Relaxed point defects in SrY2O4 (Pnma)

Each is one defect in a periodic cell, named by the atoms that it adds and removes. Nearby atoms may have rearranged, and its site needn't be the most stable one. Unless it was free, the lattice is the bulk crystal's, which may come from another functional.

One O vacancy (O47Sr12Y24, charge +2), loosely relaxed in r2SCAN:
83
Lattice="10.0724 0 0 0 10.2278 0 0 0 11.9203" pbc="T T T"
O 1.241 2.551 0.248
O 1.241 9.385 0.247
O 1.255 5.967 0.253
O 4.293 5.967 0.937
O 4.367 2.434 0.962
O 4.368 9.5 0.963
Y 6.019 0.854 1.061
Y 9.284 2.57 1.341
Y 5.821 4.257 1.346
Y 9.287 5.967 1.339
Y 5.82 7.677 1.347
Y 9.284 9.365 1.342
Sr 2.435 0.853 1.666
Sr 2.487 4.262 1.789
Sr 2.486 7.673 1.786
O 7.147 5.967 2.11
O 7.136 2.511 2.159
O 7.136 9.424 2.159
O 9.927 0.854 2.596
O 9.914 4.262 2.596
O 9.915 7.673 2.594
O 4.864 4.236 3.376
O 4.865 7.697 3.38
O 2.171 2.553 3.832
O 2.171 9.381 3.832
O 2.136 5.969 3.871
Sr 7.696 0.852 4.192
Sr 7.533 4.261 4.194
Sr 7.533 7.674 4.193
Y 0.861 0.853 4.628
Y 0.768 4.272 4.631
Y 4.269 5.964 4.597
Y 0.765 7.663 4.63
Y 4.189 2.691 4.764
Y 4.189 9.248 4.763
O 9.357 2.547 5.046
O 9.356 9.388 5.046
O 9.326 5.967 5.053
O 6.26 2.537 5.663
O 6.271 5.968 5.724
O 6.26 9.397 5.663
O 3.771 0.854 6.056
O 3.752 4.254 6.172
O 3.754 7.681 6.169
O 0.789 0.854 6.892
O 0.77 4.264 6.893
O 0.771 7.67 6.893
Y 5.817 0.854 7.247
Y 9.317 2.558 7.289
Y 5.828 4.279 7.299
Y 9.304 5.967 7.31
Y 5.828 7.655 7.301
Y 9.318 9.377 7.289
Sr 2.503 2.557 7.809
Sr 2.53 5.968 7.761
Sr 2.503 9.379 7.808
O 7.939 0.853 7.993
O 7.935 4.252 8.029
O 7.936 7.683 8.028
O 5.125 2.557 8.492
O 5.169 5.967 8.537
O 5.124 9.377 8.491
O 0.137 2.559 9.354
O 0.131 5.968 9.362
O 0.137 9.376 9.354
O 2.877 0.853 9.867
O 2.896 4.257 9.856
O 2.895 7.678 9.855
Sr 7.599 2.581 10.088
Sr 7.599 9.354 10.088
Sr 7.578 5.968 10.168
Y 0.737 0.854 10.607
Y 4.256 2.568 10.565
Y 0.762 4.268 10.627
Y 4.247 5.968 10.6
Y 0.762 7.666 10.627
Y 4.255 9.366 10.566
O 5.831 0.853 10.856
O 5.769 4.244 11.01
O 5.769 7.692 11.011
O 8.702 0.853 11.734
O 8.783 4.258 11.706
O 8.783 7.677 11.707

One O vacancy (O47Sr12Y24, charge +1, atomic moments summing to 0.5 μB), loosely relaxed in r2SCAN:
83
Lattice="10.0724 0 0 0 10.2278 0 0 0 11.9203" pbc="T T T"
O 1.251 2.556 0.245
O 1.259 5.968 0.248
O 1.251 9.38 0.245
O 4.31 2.505 0.938
O 4.284 5.967 0.926
O 4.309 9.43 0.937
Y 5.881 0.854 1.234
Y 9.287 2.563 1.327
Y 5.811 4.26 1.339
Y 9.289 5.967 1.329
Y 5.811 7.674 1.339
Y 9.287 9.372 1.327
Sr 2.451 0.853 1.717
Sr 2.489 4.259 1.792
Sr 2.488 7.675 1.792
O 7.147 2.537 2.114
O 7.152 5.967 2.095
O 7.147 9.398 2.113
O 9.915 0.854 2.595
O 9.914 4.261 2.586
O 9.914 7.673 2.586
O 4.87 4.249 3.375
O 4.871 7.686 3.376
O 2.147 2.56 3.863
O 2.132 5.967 3.874
O 2.148 9.375 3.862
Sr 7.626 0.854 4.183
Sr 7.527 4.261 4.185
Sr 7.527 7.674 4.185
Y 0.824 0.853 4.629
Y 0.771 4.269 4.627
Y 4.264 5.968 4.618
Y 0.771 7.666 4.627
Y 4.232 2.611 4.689
Y 4.232 9.323 4.689
O 9.338 2.555 5.044
O 9.319 5.968 5.048
O 9.338 9.38 5.044
O 6.282 2.554 5.697
O 6.284 5.967 5.721
O 6.282 9.381 5.697
O 3.768 0.854 6.13
O 3.77 4.235 6.162
O 3.769 7.699 6.162
O 0.773 0.854 6.889
O 0.764 4.263 6.888
O 0.763 7.672 6.889
Y 5.817 0.853 7.255
Y 9.305 2.556 7.294
Y 5.823 4.267 7.283
Y 9.301 5.967 7.305
Y 5.823 7.668 7.283
Y 9.305 9.379 7.293
Sr 2.542 5.968 7.74
Sr 2.53 2.557 7.772
Sr 2.53 9.379 7.772
O 7.94 0.854 8.024
O 7.939 4.257 8.041
O 7.939 7.677 8.04
O 5.156 2.553 8.517
O 5.162 5.967 8.525
O 5.155 9.381 8.517
O 0.14 2.559 9.35
O 0.14 5.968 9.356
O 0.14 9.376 9.35
O 2.902 4.26 9.842
O 2.902 7.674 9.842
O 2.893 0.853 9.854
Sr 7.591 2.568 10.122
Sr 7.592 9.367 10.121
Sr 7.582 5.968 10.154
Y 0.757 0.853 10.606
Y 4.258 2.564 10.576
Y 0.772 4.265 10.616
Y 4.255 5.967 10.589
Y 0.772 7.67 10.616
Y 4.257 9.37 10.576
O 5.812 0.853 10.971
O 5.78 4.255 11.002
O 5.781 7.68 11.002
O 8.764 0.853 11.707
O 8.795 4.26 11.695
O 8.795 7.674 11.695

One Sr vacancy (O48Sr11Y24, charge -2), loosely relaxed in r2SCAN:
83
Lattice="10.0724 0 0 0 10.2278 0 0 0 11.9203" pbc="T T T"
O 1.184 2.658 0.167
O 1.267 5.971 0.2
O 1.186 9.285 0.167
O 4.341 2.662 0.876
O 4.301 5.97 0.913
O 4.343 9.279 0.878
Y 9.282 2.544 1.309
Y 5.841 4.273 1.305
Y 9.336 5.972 1.307
Y 5.841 7.665 1.309
Y 9.281 9.396 1.306
Y 5.597 0.86 1.386
Sr 2.487 4.088 1.779
Sr 2.48 7.858 1.776
O 7.136 2.562 2.049
O 7.135 9.38 2.045
O 7.203 5.97 2.102
O 9.906 4.251 2.579
O 9.913 7.692 2.577
O 9.677 0.856 2.656
O 4.905 4.259 3.389
O 4.91 7.684 3.393
O 5.046 0.857 3.518
O 2.119 5.97 3.924
O 2.12 2.639 4.04
O 2.121 9.302 4.04
Sr 7.551 0.857 4.137
Sr 7.518 4.258 4.164
Sr 7.516 7.683 4.161
Y 0.822 0.855 4.49
Y 0.752 4.281 4.636
Y 4.249 5.97 4.626
Y 0.752 7.661 4.635
Y 4.262 2.559 4.65
Y 4.261 9.384 4.651
O 9.303 2.59 5.046
O 9.273 5.972 5.049
O 9.301 9.35 5.046
O 6.309 2.581 5.748
O 6.301 5.97 5.727
O 6.309 9.361 5.749
O 3.792 0.858 6.223
O 3.792 4.277 6.219
O 3.792 7.661 6.219
O 0.761 0.858 6.808
O 0.756 4.278 6.891
O 0.754 7.662 6.891
Y 5.83 0.857 7.266
Y 9.314 2.548 7.285
Y 5.82 4.264 7.28
Y 9.283 5.969 7.298
Y 5.818 7.677 7.281
Y 9.314 9.395 7.285
Sr 2.533 2.551 7.73
Sr 2.551 5.971 7.735
Sr 2.533 9.39 7.725
O 7.952 0.857 8.038
O 7.951 4.256 8.047
O 7.952 7.684 8.045
O 5.204 2.557 8.539
O 5.185 5.97 8.536
O 5.201 9.385 8.538
O 0.176 2.525 9.325
O 0.121 5.972 9.322
O 0.176 9.416 9.322
O 2.935 0.857 9.804
O 2.91 4.271 9.807
O 2.908 7.671 9.805
Sr 7.596 2.548 10.149
Sr 7.575 5.971 10.129
Sr 7.598 9.395 10.147
Y 4.268 2.564 10.584
Y 0.764 4.26 10.578
Y 4.251 5.972 10.596
Y 0.763 7.685 10.578
Y 4.266 9.375 10.584
Y 0.859 0.855 10.705
O 5.779 0.855 11.005
O 5.808 4.289 10.96
O 5.808 7.656 10.962
O 8.846 0.857 11.663
O 8.776 4.286 11.67
O 8.774 7.657 11.668

One Y vacancy (O48Sr12Y23, charge -3), relaxed in r2SCAN:
83
Lattice="10.0724 0 0 0 10.2278 0 0 0 11.9203" pbc="T T T"
O 1.231 2.574 0.226
O 1.247 5.966 0.222
O 1.231 9.358 0.226
O 4.295 2.623 0.901
O 4.293 5.966 0.902
O 4.295 9.308 0.901
Y 9.248 2.553 1.262
Y 5.821 4.26 1.322
Y 9.291 5.966 1.314
Y 5.822 7.671 1.323
Y 9.249 9.378 1.261
Y 5.703 0.852 1.406
Sr 2.497 4.253 1.766
Sr 2.497 7.678 1.767
O 7.172 5.965 2.036
O 7.131 2.547 2.054
O 7.131 9.384 2.053
Sr 2.195 0.851 2.247
O 9.796 0.852 2.474
O 9.879 4.246 2.539
O 9.878 7.686 2.539
O 4.651 0.852 3.332
O 4.969 4.294 3.403
O 4.969 7.638 3.403
O 2.266 2.819 3.742
O 2.266 9.113 3.741
O 2.118 5.965 3.859
Sr 8.048 0.852 4.2
Sr 7.496 4.277 4.186
Sr 7.495 7.654 4.184
Y 4.256 2.572 4.629
Y 0.751 4.173 4.595
Y 4.215 5.966 4.639
Y 0.752 7.759 4.593
Y 4.255 9.359 4.627
O 9.319 5.967 5.027
O 9.163 2.788 5.125
O 9.164 9.143 5.125
O 6.273 2.579 5.739
O 6.273 9.352 5.739
O 6.299 5.966 5.752
O 3.825 0.851 6.212
O 3.794 4.273 6.219
O 3.794 7.659 6.219
O 0.815 4.263 6.899
O 0.813 7.668 6.898
O 0.77 0.852 7.161
Y 5.859 0.852 7.208
Y 9.38 2.533 7.284
Y 5.837 4.251 7.272
Y 9.313 5.964 7.251
Y 5.836 7.68 7.273
Y 9.38 9.399 7.285
Sr 2.568 2.526 7.699
Sr 2.547 5.967 7.734
Sr 2.567 9.406 7.699
O 7.958 0.852 8.016
O 7.959 4.279 8.063
O 7.959 7.652 8.061
O 5.192 5.965 8.538
O 5.226 2.541 8.553
O 5.225 9.39 8.552
O 0.175 5.965 9.321
O 0.083 2.584 9.42
O 0.083 9.348 9.419
O 2.92 0.852 9.817
O 2.915 4.258 9.84
O 2.916 7.674 9.841
Sr 7.582 2.551 10.091
Sr 7.594 5.966 10.106
Sr 7.582 9.38 10.091
Y 0.794 0.852 10.608
Y 4.264 2.546 10.594
Y 0.775 4.264 10.601
Y 4.274 5.965 10.574
Y 0.775 7.668 10.601
Y 4.264 9.385 10.594
O 5.764 0.852 11.034
O 5.799 4.271 10.975
O 5.798 7.661 10.975
O 8.792 0.852 11.607
O 8.78 4.284 11.65
O 8.78 7.647 11.65

One Y vacancy (O48Sr12Y23, charge -2, atomic moments summing to 0.8 μB), relaxed in r2SCAN:
83
Lattice="10.0724 0 0 0 10.2278 0 0 0 11.9203" pbc="T T T"
O 1.235 2.576 0.209
O 1.249 5.965 0.184
O 1.236 9.355 0.209
O 4.285 2.615 0.911
O 4.288 5.966 0.909
O 4.285 9.316 0.912
Y 9.252 2.557 1.267
Y 5.814 4.259 1.329
Y 9.297 5.966 1.298
Y 5.814 7.672 1.33
Y 9.253 9.375 1.267
Y 5.696 0.851 1.413
Sr 2.496 4.254 1.758
Sr 2.495 7.677 1.758
O 7.178 5.965 2.022
O 7.134 2.546 2.055
O 7.135 9.385 2.055
Sr 2.203 0.851 2.269
O 9.796 0.852 2.467
O 9.878 4.254 2.537
O 9.88 7.677 2.536
O 4.679 0.852 3.357
O 4.976 4.292 3.415
O 4.977 7.639 3.415
O 2.271 2.824 3.749
O 2.271 9.107 3.749
O 2.121 5.966 3.868
Sr 8.005 0.852 4.185
Sr 7.5 4.279 4.172
Sr 7.499 7.654 4.173
Y 4.255 2.576 4.636
Y 0.759 4.178 4.588
Y 4.224 5.966 4.642
Y 0.759 7.753 4.587
Y 4.254 9.356 4.636
O 9.314 5.966 5.031
O 9.182 2.757 5.129
O 9.181 9.174 5.129
O 6.288 2.575 5.756
O 6.306 5.966 5.757
O 6.288 9.356 5.756
O 3.789 0.851 6.235
O 3.79 4.274 6.234
O 3.79 7.658 6.233
O 0.79 4.256 6.896
O 0.791 7.677 6.896
O 0.767 0.853 7.153
Y 5.838 0.852 7.227
Y 9.323 5.967 7.246
Y 9.269 2.611 7.275
Y 5.823 4.263 7.277
Y 5.823 7.669 7.277
Y 9.27 9.323 7.274
Sr 2.595 2.574 7.74
Sr 2.542 5.966 7.734
Sr 2.596 9.357 7.74
O 7.959 0.852 8.015
O 7.957 4.281 8.064
O 7.957 7.652 8.064
O 5.19 5.966 8.547
O 5.222 2.55 8.557
O 5.221 9.38 8.557
O 0.169 2.533 9.322
O 0.174 5.966 9.31
O 0.169 9.397 9.322
O 2.928 0.852 9.818
O 2.916 4.257 9.831
O 2.915 7.674 9.831
Sr 7.567 2.54 10.117
Sr 7.588 5.965 10.105
Sr 7.567 9.39 10.117
Y 0.82 0.852 10.64
Y 4.266 2.55 10.607
Y 0.773 4.257 10.579
Y 4.272 5.965 10.581
Y 0.773 7.674 10.58
Y 4.266 9.381 10.607
O 5.77 0.852 11.038
O 5.799 4.268 10.983
O 5.799 7.664 10.984
O 8.807 0.852 11.598
O 8.791 4.27 11.623
O 8.791 7.661 11.622

One interstitial O atom (O49Sr12Y24, charge -2), loosely relaxed in r2SCAN:
85
Lattice="10.0724 0 0 0 10.2278 0 0 0 11.9203" pbc="T T T"
O 1.215 9.377 0.217
O 1.278 2.58 0.26
O 1.277 5.948 0.26
O 7.18 9.377 0.712
O 4.253 2.609 0.911
O 4.254 5.917 0.911
O 4.174 9.377 0.911
Y 9.253 9.377 1.243
Y 9.273 2.552 1.318
Y 9.272 5.975 1.318
Y 5.817 0.757 1.399
Y 5.77 4.263 1.35
Y 5.817 7.77 1.4
Sr 2.495 0.869 1.8
Sr 2.486 4.264 1.804
Sr 2.495 7.658 1.801
O 7.147 2.537 2.114
O 7.147 5.989 2.114
O 9.822 0.822 2.608
O 9.873 4.263 2.589
O 9.822 7.704 2.608
O 6.43 9.377 3.068
O 4.536 1.001 3.276
O 4.536 7.526 3.276
O 4.871 4.263 3.422
O 2.059 2.585 3.903
O 2.059 5.942 3.904
O 2.128 9.377 3.908
Sr 7.481 4.263 4.166
Sr 7.566 0.874 4.292
Sr 7.567 7.653 4.291
Y 4.476 9.377 4.441
Y 0.786 0.837 4.633
Y 0.725 4.263 4.635
Y 0.786 7.69 4.633
Y 4.188 2.566 4.686
Y 4.188 5.96 4.685
O 9.309 2.565 5.072
O 9.309 5.961 5.073
O 9.326 9.378 5.095
O 6.269 2.563 5.725
O 6.269 5.964 5.725
O 6.317 9.377 5.875
O 3.792 0.863 6.205
O 3.792 7.663 6.204
O 3.737 4.263 6.253
O 0.76 0.852 6.885
O 0.756 4.263 6.888
O 0.759 7.674 6.885
Y 5.792 0.851 7.311
Y 9.312 2.562 7.312
Y 5.807 4.263 7.286
Y 9.312 5.963 7.312
Y 5.792 7.676 7.311
Y 9.272 9.377 7.35
Sr 2.585 9.377 7.659
Sr 2.543 2.56 7.781
Sr 2.544 5.967 7.781
O 7.949 0.888 8.05
O 7.949 7.638 8.05
O 7.947 4.263 8.054
O 5.178 2.582 8.545
O 5.178 5.945 8.544
O 5.151 9.377 8.554
O 0.217 2.579 9.316
O 0.218 5.948 9.316
O 0.166 9.377 9.344
O 2.92 0.861 9.823
O 2.893 4.263 9.827
O 2.92 7.666 9.825
Sr 7.565 2.557 10.149
Sr 7.566 5.97 10.149
Sr 7.534 9.377 10.292
Y 0.8 0.863 10.589
Y 4.26 2.562 10.614
Y 0.786 4.264 10.629
Y 4.259 5.964 10.614
Y 0.799 7.663 10.589
Y 4.248 9.378 10.594
O 5.734 0.913 10.975
O 5.81 4.264 11.007
O 5.733 7.614 10.975
O 8.911 0.999 11.608
O 8.91 7.528 11.608
O 8.804 4.263 11.686

One interstitial Sr atom (O48Sr13Y24, charge +2), loosely relaxed in r2SCAN:
85
Lattice="10.0724 0 0 0 10.2278 0 0 0 11.9203" pbc="T T T"
O 1.321 2.557 0.237
O 1.227 5.988 0.181
O 1.228 9.352 0.181
O 4.303 2.556 0.943
O 4.263 5.957 0.911
O 4.263 9.383 0.91
Y 9.325 2.556 1.329
Y 9.321 5.973 1.318
Y 5.839 7.671 1.343
Y 9.322 9.368 1.318
Y 5.834 0.858 1.377
Y 5.834 4.255 1.377
Sr 2.51 0.865 1.779
Sr 2.509 4.247 1.78
O 7.191 2.556 2.108
O 7.175 5.982 2.075
O 7.175 9.358 2.076
Sr 2.521 7.671 2.539
O 10 0.824 2.56
O 9.999 4.288 2.56
O 9.987 7.67 2.613
O 4.901 0.83 3.4
O 4.901 4.283 3.4
O 4.857 7.67 3.42
O 2.152 2.556 3.882
O 2.154 5.989 4.124
Sr 7.511 7.67 4.142
O 2.154 9.351 4.124
Sr 7.564 0.863 4.178
Sr 7.564 4.249 4.178
Y 0.793 0.865 4.639
Y 4.276 2.557 4.638
Y 0.793 4.248 4.639
Y 4.341 5.932 4.762
Y 0.636 7.671 4.796
Y 4.341 9.408 4.762
O 9.335 2.556 5.035
O 9.293 5.96 5.041
O 9.292 9.38 5.041
O 6.332 2.556 5.704
O 6.389 5.966 5.758
O 6.389 9.375 5.758
O 3.826 0.873 6.226
O 3.826 4.24 6.226
O 3.86 7.67 6.271
O 0.755 0.839 6.878
O 0.755 4.273 6.877
O 0.684 7.67 6.99
Y 5.871 0.904 7.267
Y 9.346 2.556 7.31
Y 5.87 4.209 7.266
Y 9.213 5.916 7.277
Y 5.895 7.671 7.291
Y 9.213 9.425 7.276
Sr 2.579 2.556 7.749
Sr 2.508 5.965 7.69
Sr 2.51 9.376 7.689
O 7.957 0.897 8.06
O 7.957 4.215 8.058
O 7.994 7.671 8.153
O 5.356 5.937 8.526
O 5.355 9.404 8.526
O 5.206 2.556 8.575
O 0.198 2.556 9.349
O 0.036 5.846 9.314
O 0.036 9.494 9.316
O 2.793 7.67 9.596
O 2.947 0.846 9.825
O 2.946 4.266 9.824
Sr 7.621 2.556 10.143
Sr 7.614 5.908 10.144
Sr 7.612 9.432 10.144
Y 0.459 7.669 10.282
Y 4.456 5.8 10.422
Y 4.458 9.541 10.424
Y 0.802 0.871 10.617
Y 4.249 2.557 10.615
Y 0.801 4.243 10.616
O 5.831 0.888 11.015
O 5.83 4.226 11.015
O 5.669 7.669 11.005
O 8.757 7.67 11.627
O 8.84 0.862 11.706
O 8.84 4.249 11.706
Sr 2.838 7.669 11.85

One interstitial Y atom (O48Sr12Y25, charge +3), loosely relaxed in r2SCAN:
85
Lattice="10.0724 0 0 0 10.2278 0 0 0 11.9203" pbc="T T T"
O 1.336 2.556 0.24
O 1.256 6.11 0.152
O 1.256 9.228 0.151
O 4.307 2.557 0.945
O 4.133 6.088 0.864
O 4.133 9.251 0.864
Y 9.349 2.557 1.331
Y 9.313 5.983 1.321
Y 5.83 7.669 1.333
Y 9.312 9.356 1.322
Y 5.842 0.875 1.385
Y 5.842 4.239 1.384
Sr 2.52 0.862 1.799
Sr 2.518 4.251 1.8
O 7.159 9.365 2.05
O 7.18 2.557 2.084
O 7.161 5.975 2.05
O 10.026 0.811 2.541
O 10.024 4.302 2.543
Sr 2.53 7.67 2.587
O 9.975 7.67 2.623
O 4.861 0.815 3.367
O 4.861 4.298 3.367
O 4.869 7.67 3.423
O 2.154 2.557 3.868
Sr 7.513 7.671 4.131
Sr 7.572 0.862 4.189
Sr 7.572 4.25 4.19
O 2.154 5.993 4.156
O 2.154 9.348 4.154
Y 0.8 0.868 4.642
Y 4.271 2.557 4.634
Y 0.799 4.246 4.643
Y 4.345 5.934 4.774
Y 0.628 7.671 4.814
Y 4.345 9.406 4.774
O 9.331 2.556 5.032
O 9.293 5.954 5.043
O 9.293 9.388 5.043
O 6.329 2.556 5.69
O 6.399 5.962 5.752
O 6.399 9.379 5.753
O 3.828 0.878 6.223
O 3.828 4.235 6.223
O 3.867 7.67 6.285
O 0.763 0.843 6.878
O 0.763 4.27 6.878
O 0.696 7.67 7.02
Y 5.871 0.908 7.262
Y 9.357 2.556 7.312
Y 5.872 4.205 7.261
Y 9.215 5.908 7.275
Y 5.917 7.67 7.279
Y 9.216 9.432 7.275
Sr 2.587 2.557 7.742
Sr 2.517 5.949 7.683
Sr 2.517 9.392 7.681
O 7.956 0.9 8.066
O 7.956 4.212 8.066
O 8.013 7.671 8.185
O 5.323 5.943 8.493
O 5.321 9.397 8.493
O 5.225 2.557 8.591
O 0.056 5.819 9.302
O 0.056 9.522 9.303
O 0.213 2.556 9.36
O 2.954 0.842 9.829
O 2.955 4.27 9.829
O 2.809 7.67 9.784
Sr 7.629 2.556 10.149
Sr 7.616 5.9 10.148
Sr 7.615 9.441 10.147
Y 0.383 7.67 10.242
Y 4.474 5.801 10.399
Y 4.473 9.54 10.4
Y 0.817 0.874 10.612
Y 4.248 2.555 10.618
Y 0.817 4.24 10.612
O 5.831 0.872 11.042
O 5.83 4.24 11.041
O 5.686 7.67 10.994
O 8.743 7.671 11.624
O 8.873 0.85 11.712
O 8.873 4.262 11.71
Y 2.767 7.668 11.877

One interstitial Y atom (O48Sr12Y25, charge +2, atomic moments summing to 0.9 μB), loosely relaxed in r2SCAN:
85
Lattice="10.0724 0 0 0 10.2278 0 0 0 11.9203" pbc="T T T"
O 1.239 6.046 0.14
Y 2.756 7.671 0.051
O 1.242 9.294 0.144
O 1.322 2.557 0.234
O 4.171 5.971 0.846
O 4.175 9.372 0.846
O 4.296 2.556 0.94
Y 9.331 2.557 1.322
Y 9.312 5.983 1.314
Y 5.792 7.67 1.337
Y 9.312 9.357 1.314
Y 5.823 0.86 1.364
Y 5.824 4.251 1.365
Sr 2.509 0.871 1.792
Sr 2.509 4.246 1.792
O 7.177 2.557 2.088
O 7.162 5.98 2.059
O 7.161 9.36 2.059
O 10.004 0.819 2.55
O 10.003 4.294 2.551
Sr 2.588 7.672 2.621
O 9.977 7.67 2.61
O 4.87 0.82 3.381
O 4.867 4.293 3.379
O 4.887 7.67 3.441
O 2.149 2.556 3.878
Sr 7.508 7.67 4.131
Sr 7.565 0.86 4.174
Sr 7.567 4.252 4.174
O 2.154 5.979 4.164
O 2.154 9.362 4.166
Y 0.788 0.866 4.642
Y 4.271 2.557 4.638
Y 0.789 4.246 4.642
Y 4.345 5.926 4.786
Y 0.628 7.67 4.783
Y 4.345 9.415 4.786
O 9.325 2.556 5.032
O 9.287 5.955 5.04
O 9.287 9.386 5.04
O 6.327 2.557 5.692
O 6.391 5.957 5.75
O 6.391 9.383 5.751
O 3.83 0.879 6.23
O 3.83 4.234 6.23
O 3.862 7.67 6.285
O 0.763 0.843 6.876
O 0.764 4.269 6.875
O 0.706 7.67 6.992
Y 5.878 0.904 7.269
Y 9.35 2.556 7.307
Y 5.878 4.209 7.268
Y 9.223 5.918 7.278
Y 5.91 7.67 7.283
Y 9.225 9.422 7.279
Sr 2.582 2.557 7.747
Sr 2.51 5.953 7.693
Sr 2.512 9.387 7.692
O 7.962 0.896 8.061
O 7.961 4.216 8.062
O 7.999 7.67 8.143
O 5.325 5.944 8.497
O 5.324 9.396 8.497
O 5.223 2.556 8.578
O 0.205 2.556 9.346
O 0.063 5.841 9.299
O 0.065 9.498 9.3
O 2.951 0.85 9.808
O 2.951 4.262 9.808
O 2.849 7.668 9.799
Sr 7.623 2.556 10.147
Sr 7.623 5.916 10.146
Sr 7.623 9.424 10.146
Y 0.488 7.669 10.31
Y 4.444 5.825 10.417
Y 4.445 9.515 10.418
Y 0.813 0.868 10.604
Y 4.257 2.556 10.611
Y 0.812 4.244 10.602
O 5.843 0.878 11.015
O 5.84 4.235 11.017
O 5.704 7.67 11.011
O 8.757 7.67 11.637
O 8.862 0.855 11.703
O 8.862 4.256 11.702

O in place of one Sr atom (O49Sr11Y24, charge -4), loosely relaxed in r2SCAN:
84
Lattice="10.0724 0 0 0 10.2278 0 0 0 11.9203" pbc="T T T"
O 1.195 2.653 0.138
O 1.257 5.954 0.14
O 1.161 9.296 0.072
O 4.403 9.257 0.739
O 4.338 2.67 0.864
O 4.339 5.942 0.87
Y 9.296 2.547 1.287
Y 5.866 4.262 1.276
Y 9.372 5.997 1.289
Y 5.834 7.648 1.258
Y 9.27 9.408 1.262
Y 5.515 0.835 1.42
Sr 2.497 8.123 1.75
Sr 2.493 4.113 1.772
O 7.156 2.563 1.981
O 7.139 9.353 1.993
O 7.226 5.981 2.064
O 9.967 4.266 2.519
O 10.017 7.739 2.526
O 9.687 0.845 2.62
O 2.637 10.147 3.01
O 4.856 7.702 3.344
O 4.942 4.288 3.366
O 5.246 0.916 3.568
O 2.159 2.726 4.038
O 2.1 5.97 3.989
Sr 7.639 0.868 4.13
Sr 7.495 4.272 4.146
Sr 7.442 7.719 4.149
Y 1.08 0.743 4.317
Y 4.103 9.458 4.537
Y 4.295 2.571 4.613
Y 0.726 4.248 4.628
Y 4.232 5.996 4.625
Y 0.689 7.612 4.686
O 9.248 2.661 5.004
O 9.219 5.944 5.031
O 9.209 9.273 5.008
O 2.01 9.173 5.227
O 6.323 5.961 5.712
O 6.271 9.346 5.737
O 6.343 2.619 5.76
O 3.823 0.951 6.195
O 3.81 4.267 6.214
O 3.856 7.515 6.274
O 0.717 0.915 6.816
O 0.74 4.269 6.889
O 0.662 7.542 6.977
Y 5.833 0.849 7.195
Y 9.297 2.528 7.224
Y 9.323 9.395 7.227
Y 5.813 4.255 7.279
Y 9.227 5.944 7.291
Y 5.818 7.67 7.253
Sr 2.499 9.345 7.54
Sr 2.524 2.525 7.68
Sr 2.547 5.937 7.7
O 7.948 0.836 8.003
O 7.925 4.231 8.076
O 7.944 7.687 8.053
O 5.224 2.538 8.533
O 5.245 9.395 8.51
O 5.223 5.956 8.556
O 0.136 2.53 9.309
O 0.037 5.94 9.341
O 0.141 9.414 9.295
O 2.934 0.873 9.769
O 2.905 4.26 9.776
O 2.905 7.652 9.77
Sr 7.592 2.54 10.116
Sr 7.569 5.957 10.12
Sr 7.589 9.389 10.097
Y 0.757 7.671 10.521
Y 4.269 9.384 10.484
Y 0.855 0.858 10.647
Y 4.273 2.551 10.56
Y 0.757 4.253 10.56
Y 4.241 5.966 10.571
O 5.809 4.265 10.937
O 5.818 7.634 10.909
O 5.78 0.869 10.985
O 8.854 0.862 11.627
O 8.776 7.658 11.646
O 8.769 4.282 11.669

O in place of one Sr atom (O49Sr11Y24, charge -3, atomic moments summing to 0.9 μB), loosely relaxed in r2SCAN:
84
Lattice="10.0724 0 0 0 10.2278 0 0 0 11.9203" pbc="T T T"
O 1.191 2.651 0.141
O 1.188 9.277 0.098
O 1.256 5.962 0.158
O 4.34 2.652 0.839
O 4.364 9.272 0.812
O 4.316 5.962 0.869
Y 9.275 2.544 1.274
Y 5.842 4.269 1.277
Y 9.325 5.97 1.268
Y 5.854 7.672 1.273
Y 9.328 9.4 1.299
Y 5.584 0.846 1.37
Sr 2.515 7.756 1.608
Sr 2.484 4.024 1.765
O 7.135 2.56 2.009
O 7.149 9.385 1.995
O 7.198 5.963 2.06
O 9.941 4.254 2.527
O 9.861 7.665 2.546
O 9.653 0.879 2.629
O 2.088 9.391 3.307
O 4.929 4.261 3.358
O 4.915 7.697 3.362
O 5.024 0.857 3.494
O 2.138 6.003 3.907
O 2.14 2.659 4.015
Sr 7.545 0.861 4.098
Sr 7.533 4.269 4.13
Sr 7.532 7.7 4.128
Y 0.842 0.862 4.477
Y 4.282 2.57 4.644
Y 0.76 4.31 4.607
Y 4.275 5.979 4.595
Y 0.795 7.741 4.583
Y 4.161 9.392 4.612
O 9.302 2.627 5.004
O 9.295 5.99 5.001
O 9.252 9.37 5.004
O 2.038 9.415 5.331
O 6.355 2.603 5.722
O 6.353 5.964 5.695
O 6.257 9.372 5.702
O 3.868 0.985 6.245
O 3.815 4.29 6.198
O 3.866 7.57 6.209
O 0.707 0.962 6.848
O 0.757 4.297 6.863
O 0.72 7.605 6.906
Y 5.849 0.864 7.234
Y 9.295 2.571 7.244
Y 9.274 5.993 7.247
Y 5.841 7.684 7.236
Y 9.354 9.413 7.243
Y 5.838 4.274 7.257
Sr 2.522 2.569 7.692
Sr 2.558 5.98 7.684
Sr 2.543 9.407 7.656
O 7.967 0.852 8.019
O 7.945 4.276 8.048
O 7.966 7.716 8.027
O 5.275 2.568 8.542
O 5.228 5.977 8.524
O 5.219 9.387 8.506
O 0.155 2.542 9.311
O 0.084 5.956 9.307
O 0.194 9.424 9.287
O 2.945 0.87 9.766
O 2.918 4.266 9.77
O 2.915 7.661 9.783
Sr 7.602 2.549 10.106
Sr 7.58 5.967 10.089
Sr 7.604 9.399 10.118
Y 4.285 2.558 10.542
Y 0.767 4.261 10.55
Y 0.753 7.679 10.517
Y 4.275 9.376 10.532
Y 4.265 5.966 10.552
Y 0.865 0.863 10.663
O 5.811 4.283 10.937
O 5.818 7.655 10.925
O 5.786 0.854 10.983
O 8.861 0.856 11.631
O 8.769 4.277 11.639
O 8.78 7.662 11.63
